Relaxed structures from a DFT study of gaseous Co(CO)2(NO); name: dicarbonyl(nitrosyl)cobalt

They can include metastable forms and fragments. An ion may have rearranged or come apart. Learned potentials proposed many of the starting structures.

The neutral form of Co(CO)2(NO) (2 C, 1 Co, 1 N and 3 O atoms, singlet), relaxed in ωB97X-D3(BJ):
7
pbc="F F F"
Co -0.281 -0.314 -0.009
C -0.609 0.821 -1.424
O -0.79 1.597 -2.231
C 1.41 -1.02 -0.215
O 2.481 -1.387 -0.274
N -0.912 0.013 1.542
O -1.299 0.291 2.611

The cation of Co(CO)2(NO) (2 C, 1 Co, 1 N and 3 O atoms, charge +1, doublet), relaxed in ωB97X-D3(BJ):
7
pbc="F F F"
Co -0.103 0.012 0.195
C -0.415 1.048 -1.45
O -0.608 1.646 -2.374
C 1.372 -1.189 -0.314
O 2.21 -1.877 -0.585
N -0.958 0.138 1.77
O -1.496 0.223 2.758

The anion of Co(CO)2(NO) (2 C, 1 Co, 1 N and 3 O atoms, charge -1, doublet), relaxed in ωB97X-D3(BJ):
7
pbc="F F F"
Co -0.107 -0.024 0.173
C -0.531 0.813 -1.313
O -0.783 1.358 -2.307
C 1.494 -0.61 -0.25
O 2.55 -0.984 -0.559
N -0.999 -0.212 1.62
O -1.624 -0.341 2.636
